Relaxed structures from a DFT study of O at the coincidence interface of Mo(110) with Al-terminated α-Al2O3(0001)

They can include metastable forms and reference structures, such as a clean host or a free molecule. Learned potentials proposed many of the starting structures, and made any amorphous part.

A slab (Al32Mo70O49), relaxed in r2SCAN with the first 27 atoms held:
151
Lattice="6.3667 5.1451 0 -5.4572 7.7176 0 0 0 35.6" pbc="T T F"
O 1.099 3.025 13.116
O 5.239 6.445 13.091
O 0.149 11.355 13.106
O -1.373 4.248 13.217
O 3.167 4.872 13.168
O 0.704 5.77 13.162
O -1.648 6.896 13.197
O 2.981 7.551 13.239
O -4.165 8.044 13.21
O 0.429 8.667 13.195
O -2.083 9.647 13.171
O 2.474 10.257 13.258
Al -0.515 2.808 13.738
Al 4.003 3.462 13.732
Al 1.34 7.282 13.739
Al -3.272 6.664 13.76
Mo 2.335 2.534 16.026
Mo -1.256 5.036 15.988
Mo 1.412 5.126 16.042
Mo -4.881 7.73 16.048
Mo 3.264 7.663 15.986
Mo 2.358 10.253 16.019
Mo 4.191 5.142 16.103
Mo -2.11 7.685 16.119
Mo 0.545 7.733 16.233
Mo -0.348 10.283 16.15
Mo -0.367 2.527 16.312
Al 1.685 4.624 6.51
Al 6.235 5.263 6.5
Al -1.048 8.481 6.504
Al 3.499 9.127 6.514
O 2.569 3.195 6.647
O 0.497 1.675 6.664
O 0.028 4.401 6.686
O 4.578 5.043 6.675
O -2.232 5.535 6.676
O 2.314 6.181 6.669
O -0.164 7.057 6.665
O 4.385 7.702 6.652
O -2.702 8.254 6.683
O 1.844 8.899 6.694
O -0.41 10.033 6.669
O 1.659 11.553 6.659
Al 4.071 3.538 7.548
Al -0.478 2.894 7.553
Al -3.207 6.753 7.563
Al 1.34 7.395 7.566
Al 1.954 1.799 7.814
Al -0.776 5.657 7.825
Al 3.773 6.303 7.813
Al 1.044 10.157 7.826
O 0.932 3.061 8.835
O -1.36 4.055 8.811
O 3.187 4.698 8.788
O 0.764 5.972 8.831
O 5.309 6.618 8.82
O -4.088 7.907 8.801
O 0.462 8.551 8.822
O -1.965 9.823 8.826
O 2.582 10.464 8.842
O 0.022 11.415 8.839
O -1.801 6.913 8.855
O 2.75 7.563 8.853
Al 1.613 4.588 9.694
Al 6.155 5.235 9.693
Al -1.126 8.442 9.715
Al 3.43 9.085 9.72
Al -0.458 2.836 10.157
Al 4.092 3.468 10.153
Al -3.196 6.686 10.169
Al 1.35 7.338 10.168
O 0.399 1.43 10.992
O 2.493 3.373 11.015
O 0.218 4.382 11.002
O 4.761 5.015 10.982
O 2.218 5.961 11.027
O -0.249 7.217 11.05
O 4.309 7.89 11.043
O -2.524 8.224 11.027
O -0.529 9.782 11.023
O 1.581 11.708 11.044
O -2.349 5.306 11.06
O 2.038 8.868 11.052
Al 1.915 1.78 11.99
Al -0.788 5.644 12.015
Al 3.77 6.29 11.987
Al 1.005 10.122 12.015
Al 1.652 4.527 12.254
Al 6.171 5.154 12.259
Al -1.102 8.386 12.297
Al 3.473 9.05 12.308
Mo 1.483 1.244 18.243
Mo -2.204 3.846 18.224
Mo 3.257 3.833 18.206
Mo -3.078 6.403 18.2
Mo 2.369 6.412 18.224
Mo 0.565 11.55 18.218
Mo 0.56 3.856 18.265
Mo -0.368 6.395 18.252
Mo 5.069 6.382 18.285
Mo -1.287 9.001 18.266
Mo 1.487 8.981 18.256
Mo 2.366 2.547 20.484
Mo -0.362 2.551 20.478
Mo -1.284 5.122 20.47
Mo 1.456 5.12 20.477
Mo 4.182 5.119 20.475
Mo -4.904 7.693 20.479
Mo -2.179 7.692 20.484
Mo 0.545 7.694 20.483
Mo 3.27 7.698 20.485
Mo -0.367 10.272 20.467
Mo 2.365 10.275 20.478
Mo 1.446 1.257 22.7
Mo -2.181 3.839 22.702
Mo 0.543 3.843 22.696
Mo 3.282 3.837 22.711
Mo -3.096 6.409 22.703
Mo -0.361 6.415 22.703
Mo 2.36 6.412 22.702
Mo 5.086 6.404 22.706
Mo -1.289 8.985 22.719
Mo 1.444 8.987 22.712
Mo 0.553 11.547 22.709
Mo -0.359 2.55 24.921
Mo 2.345 2.561 24.937
Mo -1.277 5.115 24.922
Mo 1.457 5.145 24.943
Mo 4.185 5.117 24.898
Mo -4.922 7.677 24.936
Mo -2.169 7.71 24.941
Mo 0.537 7.705 24.907
Mo 3.255 7.684 24.946
Mo 2.378 10.263 24.942
Mo -0.357 10.272 24.976
Mo 2.436 6.371 27.037
Mo 5.133 6.413 27.114
Mo -1.314 9.017 27.135
Mo 0.537 11.58 27.099
Mo 1.482 1.26 27.206
Mo -2.183 3.797 27.178
Mo 3.25 3.819 27.153
Mo 0.55 3.877 27.161
Mo -3.098 6.397 27.169
Mo -0.376 6.415 27.177
Mo 1.478 8.99 27.237
O -0.005 8.065 28.349
Mo -0.318 2.589 29.103
Mo 2.173 2.59 29.086
Mo -1.332 5.024 29.122
Mo 2.549 10.297 29.08

A slab (Al32Mo69O49), relaxed in r2SCAN with the first 27 atoms held:
150
Lattice="6.3667 5.1451 0 -5.4572 7.7176 0 0 0 35.6" pbc="T T F"
O 1.099 3.025 13.116
O 5.239 6.445 13.091
O 0.149 11.355 13.106
O -1.373 4.248 13.217
O 3.167 4.872 13.168
O 0.704 5.77 13.162
O -1.648 6.896 13.197
O 2.981 7.551 13.239
O -4.165 8.044 13.21
O 0.429 8.667 13.195
O -2.083 9.647 13.171
O 2.474 10.257 13.258
Al -0.515 2.808 13.738
Al 4.003 3.462 13.732
Al 1.34 7.282 13.739
Al -3.272 6.664 13.76
Mo 2.335 2.534 16.026
Mo -1.256 5.036 15.988
Mo 1.412 5.126 16.042
Mo -4.881 7.73 16.048
Mo 3.264 7.663 15.986
Mo 2.358 10.253 16.019
Mo 4.191 5.142 16.103
Mo -2.11 7.685 16.119
Mo 0.545 7.733 16.233
Mo -0.348 10.283 16.15
Mo -0.367 2.527 16.312
Al 1.685 4.624 6.51
Al 6.235 5.263 6.5
Al -1.048 8.481 6.503
Al 3.499 9.127 6.514
O 2.569 3.195 6.646
O 0.497 1.674 6.664
O 0.028 4.401 6.686
O 4.578 5.042 6.676
O -2.232 5.535 6.676
O 2.314 6.181 6.669
O -0.164 7.057 6.665
O 4.385 7.702 6.653
O -2.702 8.254 6.683
O 1.844 8.899 6.694
O -0.41 10.032 6.669
O 1.659 11.553 6.659
Al 4.071 3.538 7.548
Al -0.478 2.894 7.553
Al -3.207 6.753 7.563
Al 1.34 7.395 7.566
Al 1.954 1.799 7.814
Al -0.776 5.657 7.825
Al 3.773 6.303 7.813
Al 1.044 10.157 7.826
O 0.932 3.06 8.835
O -1.36 4.055 8.811
O 3.187 4.698 8.789
O 0.764 5.971 8.831
O 5.309 6.617 8.82
O -4.088 7.906 8.801
O 0.462 8.55 8.822
O -1.965 9.823 8.826
O 2.582 10.464 8.843
O 0.022 11.415 8.839
O -1.8 6.913 8.856
O 2.75 7.563 8.853
Al 1.613 4.587 9.694
Al 6.155 5.235 9.693
Al -1.126 8.442 9.715
Al 3.43 9.084 9.72
Al -0.458 2.836 10.157
Al 4.092 3.468 10.153
Al -3.196 6.685 10.169
Al 1.35 7.338 10.168
O 0.399 1.43 10.992
O 2.493 3.373 11.015
O 0.218 4.381 11.002
O 4.761 5.015 10.982
O 2.218 5.961 11.027
O -0.249 7.217 11.05
O 4.309 7.889 11.043
O -2.524 8.224 11.027
O -0.529 9.782 11.023
O 1.581 11.708 11.044
O -2.349 5.306 11.06
O 2.038 8.868 11.052
Al 1.914 1.78 11.99
Al -0.788 5.644 12.014
Al 3.77 6.29 11.987
Al 1.005 10.122 12.015
Al 1.652 4.528 12.254
Al 6.171 5.154 12.259
Al -1.102 8.386 12.297
Al 3.473 9.05 12.307
Mo 1.483 1.243 18.242
Mo -2.206 3.845 18.225
Mo 3.256 3.833 18.206
Mo -3.078 6.403 18.199
Mo 2.368 6.41 18.225
Mo 0.566 11.55 18.218
Mo 0.559 3.856 18.263
Mo -0.369 6.392 18.251
Mo 5.069 6.383 18.286
Mo -1.285 9.002 18.266
Mo 1.488 8.981 18.256
Mo 2.363 2.549 20.484
Mo -0.363 2.552 20.477
Mo -1.279 5.12 20.468
Mo 1.457 5.121 20.481
Mo 4.183 5.119 20.475
Mo -4.903 7.692 20.482
Mo -2.18 7.689 20.484
Mo 0.549 7.696 20.485
Mo 3.274 7.699 20.484
Mo -0.368 10.271 20.465
Mo 2.365 10.271 20.477
Mo 1.443 1.263 22.694
Mo -2.18 3.834 22.71
Mo 0.536 3.842 22.712
Mo 3.284 3.844 22.709
Mo -3.077 6.402 22.698
Mo -0.356 6.41 22.713
Mo 2.36 6.407 22.707
Mo 5.078 6.41 22.706
Mo -1.285 8.983 22.709
Mo 1.446 8.976 22.708
Mo 0.552 11.549 22.707
Mo -0.374 2.554 24.936
Mo 2.355 2.563 24.924
Mo 4.187 5.125 24.91
Mo 1.468 5.154 24.942
Mo -4.935 7.686 24.887
Mo -2.164 7.711 24.908
Mo 0.531 7.671 24.925
Mo 2.369 10.256 24.924
Mo -1.267 5.117 24.973
Mo 3.27 7.689 24.969
Mo -0.359 10.261 24.954
Mo -3.142 6.45 27.047
Mo 1.477 1.224 27.119
Mo 3.257 3.829 27.124
Mo 2.359 6.417 27.082
Mo 5.156 6.419 27.145
Mo -1.262 8.994 27.116
Mo 1.443 8.971 27.134
Mo 0.585 3.841 27.159
Mo -0.414 6.359 27.188
Mo 0.553 11.539 27.158
Mo -2.148 3.818 27.288
O -1.983 5.53 28.509
Mo 2.302 10.337 28.916
Mo 2.258 2.458 29.038
Mo -0.147 2.587 29.066

A slab (Al32Mo70O49), relaxed in r2SCAN with the first 27 atoms held:
151
Lattice="6.3667 5.1451 0 -5.4572 7.7176 0 0 0 35.6" pbc="T T F"
O 1.099 3.025 13.116
O 5.239 6.445 13.091
O 0.149 11.355 13.106
O -1.373 4.248 13.217
O 3.167 4.872 13.168
O 0.704 5.77 13.162
O -1.648 6.896 13.197
O 2.981 7.551 13.239
O -4.165 8.044 13.21
O 0.429 8.667 13.195
O -2.083 9.647 13.171
O 2.474 10.257 13.258
Al -0.515 2.808 13.738
Al 4.003 3.462 13.732
Al 1.34 7.282 13.739
Al -3.272 6.664 13.76
Mo 2.335 2.534 16.026
Mo -1.256 5.036 15.988
Mo 1.412 5.126 16.042
Mo -4.881 7.73 16.048
Mo 3.264 7.663 15.986
Mo 2.358 10.253 16.019
Mo 4.191 5.142 16.103
Mo -2.11 7.685 16.119
Mo 0.545 7.733 16.233
Mo -0.348 10.283 16.15
Mo -0.367 2.527 16.312
O -0.461 9.768 5.231
Al -1.104 8.389 6.139
Al 1.667 4.631 6.473
Al 6.224 5.252 6.496
Al 3.479 9.12 6.497
O 2.56 3.207 6.648
O 4.375 7.702 6.649
O 0.488 1.666 6.654
O 0.015 4.4 6.674
O 4.565 5.032 6.682
O -2.253 5.528 6.671
O 2.296 6.186 6.671
O -0.195 7.055 6.664
O -2.711 8.235 6.659
O 1.827 8.909 6.72
O -0.468 9.965 6.747
O 1.627 11.529 6.691
Al -0.481 2.892 7.547
Al 4.02 3.577 7.591
Al -3.211 6.758 7.562
Al 1.301 7.402 7.563
Al 1.963 1.79 7.788
Al -0.789 5.662 7.819
Al 3.757 6.318 7.814
Al 1.079 10.143 7.891
O 0.932 3.059 8.827
O -1.36 4.052 8.808
O 3.182 4.716 8.805
O 0.752 5.977 8.828
O 5.305 6.615 8.815
O -4.09 7.909 8.793
O 0.473 8.561 8.844
O -1.965 9.842 8.816
O 0.012 11.4 8.835
O -1.81 6.908 8.858
O 2.744 7.564 8.854
O 2.594 10.466 8.867
Al 1.6 4.592 9.69
Al 6.156 5.238 9.691
Al -1.134 8.442 9.686
Al 3.438 9.076 9.727
Al -0.455 2.835 10.151
Al 4.089 3.466 10.174
Al -3.189 6.683 10.175
Al 1.347 7.343 10.17
O 0.398 1.429 10.99
O 2.488 3.372 11.017
O 0.217 4.38 11.001
O 4.762 5.014 10.981
O 2.215 5.962 11.029
O -0.252 7.215 11.05
O 4.312 7.888 11.042
O -2.524 8.229 11.02
O -0.529 9.782 11.025
O 1.58 11.71 11.04
O -2.347 5.304 11.067
O 2.042 8.868 11.058
Al 1.914 1.779 11.99
Al -0.787 5.645 12.015
Al 3.769 6.291 11.988
Al 1.006 10.12 12.018
Al 1.651 4.528 12.254
Al 6.171 5.154 12.259
Al -1.101 8.386 12.289
Al 3.474 9.051 12.31
Mo 1.486 1.243 18.242
Mo -2.201 3.845 18.224
Mo 3.26 3.831 18.205
Mo -3.076 6.401 18.2
Mo 2.371 6.41 18.225
Mo 0.568 11.549 18.218
Mo 0.563 3.854 18.264
Mo -0.366 6.393 18.251
Mo 5.072 6.382 18.287
Mo -1.284 9 18.266
Mo 1.491 8.98 18.256
Mo -0.356 2.547 20.478
Mo 2.371 2.545 20.484
Mo -1.277 5.118 20.468
Mo 1.462 5.116 20.475
Mo 4.188 5.115 20.476
Mo -4.898 7.69 20.479
Mo -2.175 7.688 20.485
Mo 0.552 7.69 20.484
Mo 3.278 7.697 20.485
Mo -0.36 10.269 20.466
Mo 2.37 10.27 20.476
Mo 1.453 1.254 22.702
Mo -2.178 3.828 22.701
Mo 0.549 3.837 22.703
Mo 3.29 3.833 22.709
Mo -3.081 6.407 22.703
Mo -0.352 6.411 22.704
Mo 2.369 6.403 22.699
Mo 5.095 6.398 22.706
Mo -1.28 8.983 22.715
Mo 1.451 8.98 22.713
Mo 0.562 11.543 22.712
Mo -0.354 2.546 24.926
Mo 2.362 2.552 24.942
Mo -1.273 5.118 24.925
Mo 1.474 5.141 24.938
Mo 4.192 5.114 24.904
Mo -4.918 7.675 24.933
Mo -2.166 7.706 24.933
Mo 0.547 7.695 24.904
Mo 3.266 7.668 24.94
Mo 2.377 10.258 24.939
Mo -0.359 10.265 24.965
Mo 3.259 3.817 27.145
Mo -0.393 6.398 27.121
Mo 2.369 6.405 27.069
Mo 5.134 6.412 27.121
Mo -1.266 8.959 27.126
Mo 1.481 8.99 27.147
Mo 0.548 11.564 27.122
Mo 1.487 1.258 27.184
Mo -2.179 3.806 27.172
Mo 0.553 3.857 27.173
Mo -3.113 6.405 27.183
Mo 2.245 2.567 29.05
Mo 2.494 10.243 29.048
Mo -0.306 2.604 29.093
Mo -1.32 5.059 29.093

A slab (Al32Mo70O49), relaxed in r2SCAN with the first 27 atoms held:
151
Lattice="6.3667 5.1451 0 -5.4572 7.7176 0 0 0 35.6" pbc="T T F"
O 1.099 3.025 13.116
O 5.239 6.445 13.091
O 0.149 11.355 13.106
O -1.373 4.248 13.217
O 3.167 4.872 13.168
O 0.704 5.77 13.162
O -1.648 6.896 13.197
O 2.981 7.551 13.239
O -4.165 8.044 13.21
O 0.429 8.667 13.195
O -2.083 9.647 13.171
O 2.474 10.257 13.258
Al -0.515 2.808 13.738
Al 4.003 3.462 13.732
Al 1.34 7.282 13.739
Al -3.272 6.664 13.76
Mo 2.335 2.534 16.026
Mo -1.256 5.036 15.988
Mo 1.412 5.126 16.042
Mo -4.881 7.73 16.048
Mo 3.264 7.663 15.986
Mo 2.358 10.253 16.019
Mo 4.191 5.142 16.103
Mo -2.11 7.685 16.119
Mo 0.545 7.733 16.233
Mo -0.348 10.283 16.15
Mo -0.367 2.527 16.312
Al 1.685 4.624 6.51
Al 6.235 5.263 6.5
Al -1.048 8.481 6.504
Al 3.499 9.127 6.514
O 2.569 3.195 6.646
O 0.497 1.675 6.664
O 0.028 4.401 6.686
O 4.578 5.042 6.675
O -2.232 5.535 6.676
O 2.314 6.181 6.669
O -0.164 7.057 6.665
O 4.385 7.702 6.652
O -2.702 8.254 6.683
O 1.844 8.899 6.694
O -0.41 10.033 6.669
O 1.659 11.553 6.659
Al 4.071 3.538 7.548
Al -0.478 2.894 7.553
Al -3.207 6.753 7.563
Al 1.34 7.395 7.566
Al 1.954 1.799 7.814
Al -0.776 5.657 7.825
Al 3.773 6.303 7.813
Al 1.044 10.157 7.826
O 0.932 3.06 8.835
O -1.36 4.055 8.811
O 3.187 4.698 8.788
O 0.764 5.972 8.831
O 5.309 6.617 8.82
O -4.088 7.907 8.801
O 0.462 8.551 8.822
O -1.965 9.823 8.826
O 2.582 10.464 8.842
O 0.022 11.415 8.839
O -1.801 6.913 8.856
O 2.75 7.563 8.853
Al 1.613 4.588 9.694
Al 6.155 5.235 9.693
Al -1.127 8.442 9.715
Al 3.43 9.085 9.721
Al -0.458 2.836 10.157
Al 4.092 3.468 10.153
Al -3.196 6.685 10.169
Al 1.35 7.338 10.168
O 0.399 1.43 10.992
O 2.493 3.373 11.015
O 0.218 4.381 11.002
O 4.761 5.015 10.982
O 2.218 5.961 11.027
O -0.249 7.217 11.05
O 4.309 7.889 11.043
O -2.524 8.224 11.027
O -0.529 9.782 11.023
O 1.581 11.708 11.044
O -2.349 5.306 11.06
O 2.038 8.868 11.052
Al 1.914 1.779 11.99
Al -0.788 5.644 12.014
Al 3.77 6.29 11.988
Al 1.005 10.122 12.015
Al 1.652 4.527 12.254
Al 6.171 5.154 12.259
Al -1.102 8.386 12.297
Al 3.473 9.05 12.308
Mo 1.484 1.243 18.244
Mo -2.201 3.846 18.224
Mo 3.26 3.833 18.205
Mo -3.077 6.403 18.201
Mo 2.37 6.411 18.224
Mo 0.567 11.549 18.218
Mo 0.564 3.855 18.264
Mo -0.368 6.394 18.252
Mo 5.071 6.383 18.286
Mo -1.287 9.002 18.267
Mo 1.489 8.979 18.257
Mo -0.361 2.547 20.48
Mo 2.368 2.545 20.488
Mo -1.279 5.119 20.467
Mo 1.456 5.117 20.473
Mo 4.185 5.116 20.468
Mo -4.901 7.688 20.479
Mo -2.177 7.69 20.487
Mo 0.545 7.694 20.483
Mo 3.273 7.695 20.489
Mo -0.361 10.27 20.466
Mo 2.371 10.27 20.476
Mo 1.458 1.258 22.705
Mo -2.186 3.835 22.699
Mo 0.543 3.835 22.709
Mo 3.285 3.829 22.704
Mo -3.094 6.412 22.705
Mo -0.362 6.415 22.714
Mo 2.369 6.403 22.693
Mo 5.102 6.397 22.708
Mo -1.287 8.983 22.73
Mo 1.443 8.986 22.709
Mo 0.555 11.545 22.703
Mo -0.37 2.524 24.897
Mo -1.299 5.136 24.919
Mo 1.48 5.142 24.919
Mo 4.183 5.108 24.901
Mo 0.551 7.689 24.907
Mo 3.25 7.672 24.919
Mo 2.369 10.269 24.934
Mo 2.349 2.547 24.977
Mo -4.909 7.681 24.963
Mo -2.188 7.733 24.971
Mo -0.366 10.263 24.976
Mo 3.328 3.822 27.142
Mo 0.499 3.895 27.055
Mo -0.4 6.433 27.11
Mo 2.349 6.357 27.094
Mo 5.047 6.36 27.061
Mo -1.224 8.942 27.135
Mo 1.486 8.986 27.134
Mo 0.582 11.601 27.118
Mo -2.193 3.782 27.152
Mo -3.12 6.424 27.213
Mo 1.413 1.306 27.332
O -2.435 9.937 28.507
Mo -1.345 4.955 29.117
Mo 2.538 10.208 29.072
Mo -0.718 2.427 29.218
Mo 1.379 3.313 29.21
